Relaxed structures from a DFT study of a free-standing (001) film of 12 cation layers cut from tetragonal (P42/nmc) HfO2; indexed on a 3.6 × 3.6 × 5.2 Å cell, bare

They can include metastable forms, forms that only their symmetry keeps from distorting, and reference structures, such as a clean host or a free molecule. Many lattices were held, and may come from another functional. Learned potentials proposed many of the starting structures, and made any amorphous part.

A film (24 Hf and 48 O atoms), relaxed in r2SCAN+rVV10:
72
Lattice="5.0421 0 0 0 5.0421 0 0 0 44.4" pbc="T T F"
O 1.113 1.484 6.979
O 3.634 4.005 6.979
Hf 2.36 0.236 7.916
Hf 4.882 2.757 7.916
O 3.676 1.442 8.843
O 1.155 3.963 8.844
O 1.213 1.383 9.591
O 3.734 3.904 9.591
Hf 0.053 0.022 10.559
Hf 2.574 2.543 10.559
O 3.824 1.292 11.552
O 1.303 3.814 11.552
O 1.307 1.283 12.15
O 3.828 3.804 12.15
Hf 2.553 0.009 13.156
Hf 0.032 2.53 13.156
O 3.823 1.262 14.175
O 1.302 3.783 14.175
O 1.302 1.259 14.721
O 3.823 3.78 14.721
Hf 2.564 2.518 15.744
Hf 0.043 5.039 15.744
O 3.821 1.255 16.773
O 1.3 3.776 16.773
O 1.299 1.253 17.297
O 3.82 3.774 17.297
Hf 0.033 2.508 18.327
Hf 2.554 5.029 18.327
O 3.815 1.249 19.36
O 1.294 3.77 19.36
O 1.293 1.248 19.875
O 3.814 3.769 19.875
Hf 2.553 2.509 20.908
Hf 0.032 5.03 20.908
O 3.81 1.245 21.942
O 1.289 3.766 21.942
O 1.288 1.245 22.455
O 3.809 3.766 22.455
Hf 0.025 2.503 23.489
Hf 2.546 5.024 23.489
O 3.806 1.244 24.522
O 1.285 3.765 24.522
O 1.284 1.244 25.037
O 3.805 3.765 25.037
Hf 2.542 2.507 26.07
Hf 0.021 5.028 26.07
O 3.801 1.245 27.1
O 1.28 3.766 27.1
O 1.278 1.244 27.624
O 3.799 3.765 27.624
Hf 0.015 2.502 28.653
Hf 2.536 5.023 28.653
O 3.794 1.245 29.676
O 1.273 3.766 29.676
O 1.27 1.246 30.223
O 3.791 3.768 30.223
Hf 2.519 2.518 31.242
Hf 5.04 5.04 31.241
O 3.778 1.254 32.248
O 1.257 3.775 32.247
O 1.248 1.261 32.846
O 3.769 3.782 32.846
Hf 5.039 2.51 33.839
Hf 2.518 5.031 33.839
O 3.671 1.358 34.806
O 1.15 3.879 34.806
O 1.087 1.421 35.558
O 3.608 3.942 35.558
Hf 4.809 0.219 36.485
Hf 2.288 2.74 36.485
O 3.563 1.466 37.421
O 1.042 3.987 37.421

A film (24 Hf and 48 O atoms), relaxed in r2SCAN+rVV10:
72
Lattice="5.0421 0 0 0 5.0421 0 0 0 44.4" pbc="T T F"
O 1.338 1.225 6.984
O 3.859 3.746 6.984
Hf 0.077 2.485 7.926
Hf 2.598 5.006 7.926
O 3.863 1.221 8.86
O 1.342 3.742 8.86
O 1.335 1.228 9.577
O 3.856 3.749 9.577
Hf 2.565 2.519 10.549
Hf 0.044 5.04 10.549
O 3.826 1.254 11.547
O 1.305 3.775 11.547
O 1.302 1.255 12.141
O 3.823 3.776 12.141
Hf 0.036 2.51 13.149
Hf 2.557 5.031 13.149
O 3.814 1.254 14.169
O 1.293 3.775 14.169
O 1.291 1.253 14.714
O 3.812 3.774 14.714
Hf 2.554 2.512 15.737
Hf 0.033 5.033 15.737
O 3.809 1.247 16.766
O 1.288 3.768 16.766
O 1.287 1.246 17.291
O 3.808 3.767 17.291
Hf 0.024 2.503 18.321
Hf 2.545 5.024 18.321
O 3.805 1.244 19.354
O 1.284 3.765 19.354
O 1.283 1.243 19.869
O 3.805 3.764 19.869
Hf 2.546 2.502 20.903
Hf 0.025 5.023 20.903
O 3.805 1.24 21.937
O 1.283 3.76 21.937
O 1.283 1.239 22.45
O 3.804 3.76 22.45
Hf 0.02 2.497 23.484
Hf 2.541 5.018 23.484
O 3.8 1.239 24.518
O 1.279 3.76 24.518
O 1.277 1.239 25.033
O 3.798 3.76 25.033
Hf 2.532 2.506 26.066
Hf 0.011 5.027 26.066
O 3.789 1.24 27.096
O 1.268 3.761 27.096
O 1.266 1.24 27.621
O 3.787 3.761 27.621
Hf 0 2.495 28.649
Hf 2.521 5.016 28.649
O 3.779 1.238 29.672
O 1.258 3.759 29.672
O 1.255 1.239 30.219
O 3.776 3.76 30.219
Hf 2.505 2.51 31.238
Hf 5.026 5.031 31.238
O 3.759 1.241 32.244
O 1.238 3.763 32.244
O 1.23 1.248 32.842
O 3.751 3.769 32.841
Hf 5.023 2.5 33.836
Hf 2.502 5.021 33.836
O 3.661 1.34 34.804
O 1.141 3.861 34.804
O 3.605 3.918 35.55
O 1.084 1.397 35.55
Hf 4.814 0.187 36.478
Hf 2.293 2.708 36.478
O 3.566 1.436 37.416
O 1.045 3.957 37.416
